Relaxed crystal structures

AgCdGaTe3 (C222), relaxed in r2SCAN+rVV10:
{"group": "C222", "cell": {"a": 6.287, "b": 18.661, "c": 6.465}, "sites": [["Cd", "2a", 0, 0, 0], ["Cd", "2c", 0.5, 0, 0.5], ["Ag", "4g", 0, 0.3277, 0], ["Ga", "4h", 0, 0.1688, 0.5], ["Te", "8l", 0.2422, 0.0905, 0.2537], ["Te", "4k", 0.25, 0.25, 0.7315]]}

ErCu2ScTe4 (P2/m), relaxed in r2SCAN+rVV10:
{"group": "P2/m", "cell": {"a": 6.816, "b": 4.227, "c": 7.348, "beta": 92.47}, "sites": [["Er", "1a", 0, 0, 0], ["Cu", "2m", 0.3752, 0, 0.3523], ["Sc", "1f", 0, 0.5, 0.5], ["Te", "2m", 0.2454, 0, 0.675], ["Te", "2n", 0.2598, 0.5, 0.1779]]}

ErCu2ScTe4 (P3m1), relaxed in r2SCAN+rVV10:
{"group": "P3m1", "cell": {"a": 4.244, "c": 13.531}, "sites": [["Er", "1a", 0, 0, 0], ["Sc", "1a", 0, 0, 0.4983], ["Cu", "1c", "2/3", "1/3", 0.1928], ["Cu", "1c", "2/3", "1/3", 0.6842], ["Te", "1b", "1/3", "2/3", 0.1389], ["Te", "1c", "2/3", "1/3", 0.3832], ["Te", "1b", "1/3", "2/3", 0.6281], ["Te", "1c", "2/3", "1/3", 0.8748]]}
